Relaxed crystal structures

In5As3S3 (Pmm2), relaxed in HSE06:
{"group": "Pmm2", "cell": {"a": 4.195, "b": 12.562, "c": 6.017}, "sites": [["In", "1a", 0, 0, 0], ["In", "2g", 0, 0.3453, 0.0272], ["In", "2h", 0.5, 0.1739, 0.5055], ["As", "1c", 0.5, 0, 0.2608], ["As", "2g", 0, 0.1765, 0.7642], ["S", "1b", 0, 0.5, 0.7944], ["S", "2h", 0.5, 0.338, 0.2699]]}

InAs (P63mc), relaxed in HSE06:
{"group": "P6_3mc", "cell": {"a": 4.316, "c": 7.063}, "sites": [["In", "2b", "1/3", "2/3", 0], ["As", "2b", "1/3", "2/3", 0.3752]]}

InGaAs2 (R3m), relaxed in HSE06:
{"group": "R3m", "cell": {"a": 4.169, "c": 20.486}, "sites": [["In", "3a", 0, 0, 0], ["As", "3a", 0, 0, 0.129], ["Ga", "3a", 0, 0, 0.4997], ["As", "3a", 0, 0, 0.6195]]}

In5As3Te3 (Pmm2), relaxed in HSE06:
{"group": "Pmm2", "cell": {"a": 4.359, "b": 13.105, "c": 6.192}, "sites": [["In", "1a", 0, 0, 0], ["In", "2g", 0, 0.3345, 0.9783], ["In", "2h", 0.5, 0.1609, 0.5022], ["As", "1c", 0.5, 0, 0.2456], ["As", "2g", 0, 0.1636, 0.7478], ["Te", "1b", 0, 0.5, 0.7084], ["Te", "2h", 0.5, 0.346, 0.271]]}

In3AsTe3 (Pmm2), relaxed in HSE06:
{"group": "Pmm2", "cell": {"a": 4.385, "b": 8.756, "c": 6.289}, "sites": [["In", "1c", 0.5, 0, 0.502], ["In", "2g", 0, 0.2526, 0.9765], ["As", "1a", 0, 0, 0.7429], ["Te", "1b", 0, 0.5, 0.7102], ["Te", "2h", 0.5, 0.2719, 0.264]]}

In2GaAsTe3 (Pmm2), relaxed in HSE06:
{"group": "Pmm2", "cell": {"a": 4.272, "b": 8.724, "c": 6.132}, "sites": [["Ga", "1c", 0.5, 0, 0.502], ["In", "2g", 0, 0.2469, 0.9781], ["As", "1a", 0, 0, 0.7249], ["Te", "1b", 0, 0.5, 0.7156], ["Te", "2h", 0.5, 0.2597, 0.2809]]}

In3AsTe3 (Pm), relaxed in HSE06:
{"group": "Pm", "cell": {"a": 7.616, "b": 4.359, "c": 7.211, "beta": 90.12}, "sites": [["In", "1b", 0.5, 0.5, 0.006], ["In", "1a", 0.3223, 0, 0.5042], ["In", "1b", 0.8048, 0.5, 0.5265], ["As", "1b", 0.4837, 0.5, 0.3798], ["Te", "1a", 0.9793, 0, 0.3484], ["Te", "1a", 0.2827, 0, 0.8951], ["Te", "1b", 0.842, 0.5, 0.9019]]}

In3AsTe3 (Amm2), relaxed in HSE06:
{"group": "Amm2", "cell": {"a": 4.365, "b": 8.736, "c": 12.53}, "sites": [["In", "2a", 0, 0, 0.511], ["In", "4e", 0.5, 0.2398, 0.2478], ["As", "2b", 0.5, 0, 0.6333], ["Te", "2b", 0.5, 0, 0.1094], ["Te", "4d", 0, 0.2752, 0.3918]]}

In3AsTeSe2 (Pmm2), relaxed in PBE:
{"group": "Pmm2", "cell": {"a": 4.267, "b": 8.801, "c": 6.098}, "sites": [["In", "1c", 0.5, 0, 0.502], ["In", "2g", 0, 0.254, 0.0037], ["As", "1a", 0, 0, 0.7609], ["Te", "1b", 0, 0.5, 0.7241], ["Se", "2h", 0.5, 0.2583, 0.2762]]}

In2AlAsTe3 (Pmm2), relaxed in HSE06:
{"group": "Pmm2", "cell": {"a": 4.276, "b": 8.719, "c": 6.114}, "sites": [["Al", "1c", 0.5, 0, 0.502], ["In", "2g", 0, 0.2462, 0.9784], ["As", "1a", 0, 0, 0.7224], ["Te", "1b", 0, 0.5, 0.7162], ["Te", "2h", 0.5, 0.2592, 0.2822]]}

In2AlAsTe3 (Pm), relaxed in PBE:
{"group": "Pm", "cell": {"a": 8.605, "b": 4.345, "c": 6.293, "beta": 90.1}, "sites": [["In", "1b", 0, 0.5, 0.502], ["In", "1a", 0.2609, 0, 0.9802], ["Al", "1a", 0.7543, 0, 0.9696], ["As", "1a", -0.0043, 0, 0.7517], ["Te", "1a", 0.5194, 0, 0.7136], ["Te", "1b", 0.2864, 0.5, 0.2766], ["Te", "1b", 0.7347, 0.5, 0.2284]]}

In2AlAsTe3 (Pm), relaxed in HSE06:
{"group": "Pm", "cell": {"a": 8.519, "b": 4.303, "c": 6.235, "beta": 89.97}, "sites": [["In", "1b", 0, 0.5, 0.502], ["In", "1a", 0.2613, 0, 0.9777], ["Al", "1a", 0.7556, 0, 0.9696], ["As", "1a", 0.9971, 0, 0.7496], ["Te", "1a", 0.5204, 0, 0.7147], ["Te", "1b", 0.2831, 0.5, 0.2717], ["Te", "1b", 0.7377, 0.5, 0.2275]]}

In2AlAsTe3 (Pm), relaxed in HSE06:
{"group": "Pm", "cell": {"a": 7.443, "b": 4.287, "c": 7.625, "beta": 111.18}, "sites": [["In", "1a", 0.517, 0, 0.499], ["In", "1b", 0.4866, 0.5, 0.9938], ["Al", "1b", 0.003, 0.5, 0.5159], ["As", "1b", 0.6418, 0.5, 0.3721], ["Te", "1b", 0.0953, 0.5, 0.8721], ["Te", "1a", 0.6782, 0, 0.8942], ["Te", "1a", 0.1073, 0, 0.3578]]}

MgIn3AsTe4 (Cm), relaxed in PBE:
{"group": "Cm", "cell": {"a": 23.313, "b": 4.451, "c": 6.41, "beta": 106}, "sites": [["In", "2a", 0.098, 0, 0.075], ["In", "2a", 0.3134, 0, 0.3071], ["In", "2a", 0.9075, 0, 0.8578], ["Mg", "2a", 0.7095, 0, 0.6633], ["As", "2a", 0.8069, 0, 0.533], ["Te", "2a", 0.0065, 0, 0.6947], ["Te", "2a", 0.5981, 0, 0.3537], ["Te", "2a", 0.208, 0, 0.9357], ["Te", "2a", 0.4171, 0, 0.1545]]}

In4AsTe4I (Pmm2), relaxed in PBE:
{"group": "Pmm2", "cell": {"a": 4.43, "b": 13.284, "c": 6.413}, "sites": [["In", "1c", 0.5, 0, 0.502], ["In", "2g", 0, 0.167, 0.9801], ["In", "1b", 0, 0.5, 0.9368], ["As", "1a", 0, 0, 0.7434], ["Te", "2g", 0, 0.3268, 0.7011], ["Te", "2h", 0.5, 0.1828, 0.2667], ["I", "1d", 0.5, 0.5, 0.2402]]}

In3AlAs2Te3 (Cm), relaxed in HSE06:
{"group": "Cm", "cell": {"a": 22.392, "b": 4.31, "c": 6.214, "beta": 105.97}, "sites": [["Al", "2a", 0.0936, 0, 0.064], ["In", "2a", 0.6948, 0, 0.6948], ["In", "2a", 0.2876, 0, 0.2865], ["In", "2a", 0.8974, 0, 0.8728], ["As", "2a", 0.1889, 0, 0.9362], ["As", "2a", 0.7934, 0, 0.54], ["Te", "2a", 0.0006, 0, 0.7174], ["Te", "2a", 0.5891, 0, 0.3178], ["Te", "2a", 0.4008, 0, 0.1709]]}
